Relaxed point defects in Zr5Ge3 (P63/mcm)

Each is one defect in a periodic cell, named by the atoms that it adds and removes. Nearby atoms may have rearranged, and its site needn't be the most stable one. Unless it was free, the lattice is the bulk crystal's, which may come from another functional.

One Ge vacancy (Ge17Zr30, net moment 1.2 μB), relaxed in r2SCAN:
47
Lattice="8.0809 0 -5.6174 -4.0405 6.9983 -5.6174 4.0405 6.9983 5.6174" pbc="T T T"
Zr 2.02 6.998 -7.117
Ge 6.519 2.725 -7.042
Zr 5.064 5.229 -7.022
Ge -0.91 6.998 -7.005
Zr 5.064 8.768 -7.022
Ge 6.519 11.271 -7.042
Zr 4.036 2.347 -5.621
Zr 0.014 4.732 -5.619
Zr 0.014 9.265 -5.619
Zr 4.036 11.649 -5.621
Zr 7.053 1.787 -4.226
Ge 1.565 2.742 -4.216
Ge 5.583 4.3 -4.212
Zr 2.995 5.299 -4.208
Zr -2.065 6.998 -4.214
Zr 6.126 6.998 -4.227
Ge 9.003 6.998 -4.185
Zr 2.995 8.697 -4.208
Ge 5.583 9.697 -4.212
Ge 1.565 11.255 -4.216
Zr 7.053 12.21 -4.226
Zr 4.038 2.339 -2.807
Zr 0.019 4.731 -2.808
Zr 8.075 4.657 -2.814
Zr 0.019 9.265 -2.808
Zr 8.075 9.339 -2.814
Zr 4.038 11.658 -2.807
Zr 1.023 1.79 -1.415
Ge 6.516 2.693 -1.397
Ge 2.489 4.294 -1.398
Zr 5.081 5.213 -1.398
Ge -0.897 6.998 -1.428
Ge 7.175 6.998 -1.404
Zr 10.086 6.998 -1.411
Zr 5.081 8.783 -1.398
Ge 2.489 9.703 -1.398
Ge 6.516 11.304 -1.397
Zr 1.023 12.206 -1.415
Zr 2.031 6.998 -1.307
Zr 0 4.666 -0.006
Zr 0 9.331 -0.006
Ge 1.577 2.71 1.399
Zr 3.018 5.202 1.403
Zr 6.088 6.998 1.408
Ge 8.986 6.998 1.37
Zr 3.018 8.795 1.403
Ge 1.577 11.287 1.399
